Relaxed surfaces of Y3Ge5Br (Pmmn)

Miller indices refer to the conventional cell with roughly a = 4.0 Å, b = 3.9 Å, c = 25.9 Å. A slab's termination, or an adsorbate's site, needn't be the most stable one. Unless it was free, the lattice is the bulk crystal's, which may come from another functional.

A (001) slab (2 Br, 10 Ge and 6 Y atoms), relaxed in RPBE:
18
Lattice="3.9322 0 0 0 3.9965 0 0 0 39.4329" pbc="T T F"
Br 0.983 2.997 7.65
Y 2.949 0.999 9.073
Ge 0.983 0.999 11.332
Ge 2.949 2.997 11.299
Y 0.983 2.997 13.713
Ge 2.949 0.999 14.715
Ge 0.983 0.999 16.346
Y 2.949 2.997 17.307
Ge 2.949 0.999 19.648
Ge 0.983 2.997 19.785
Y 0.983 0.999 22.126
Ge 2.949 2.997 23.086
Ge 0.983 2.997 24.718
Y 2.949 0.999 25.72
Ge 0.983 0.999 28.134
Ge 2.949 2.997 28.101
Y 0.983 2.997 30.36
Br 2.949 0.999 31.783

A (001) slab with H2O added as an adsorbate (4 Br, 20 Ge, 2 H, 1 O and 12 Y atoms), relaxed in RPBE with the first 32 atoms held:
39
Lattice="3.9322 3.9965 0 -3.9322 3.9965 0 0 0 39.4329" pbc="T T F"
Br -2.949 2.997 6.4
Br 0.983 2.997 6.4
Y -0.983 0.999 7.823
Y -0.983 4.996 7.823
Ge -0.983 2.997 10.049
Ge 2.949 2.997 10.049
Ge 0.983 0.999 10.082
Ge 0.983 4.996 10.082
Y -2.949 2.997 12.463
Y 0.983 2.997 12.463
Ge -0.983 0.999 13.465
Ge -0.983 4.996 13.465
Ge 0.983 0.999 15.096
Ge 0.983 4.996 15.096
Y -0.983 2.997 16.057
Y 2.949 2.997 16.057
Ge -0.983 0.999 18.398
Ge -0.983 4.996 18.398
Ge -2.949 2.997 18.535
Ge 0.983 2.997 18.535
Y 0.983 0.999 20.876
Y 0.983 4.996 20.876
Ge -0.983 2.997 21.836
Ge 2.949 2.997 21.836
Ge -2.949 2.997 23.468
Ge 0.983 2.997 23.468
Y -0.983 0.999 24.47
Y -0.983 4.996 24.47
Ge 0.983 0.999 26.884
Ge -0.983 2.997 26.851
Ge 2.949 2.997 26.851
Ge 0.983 4.996 26.884
Y 0.984 2.997 29.071
Y 0.981 6.995 29.147
Br -0.988 5 30.457
Br 2.942 4.991 30.457
O -2.944 2.997 32.265
H -3.51 3.762 32.466
H 0.419 6.23 32.462
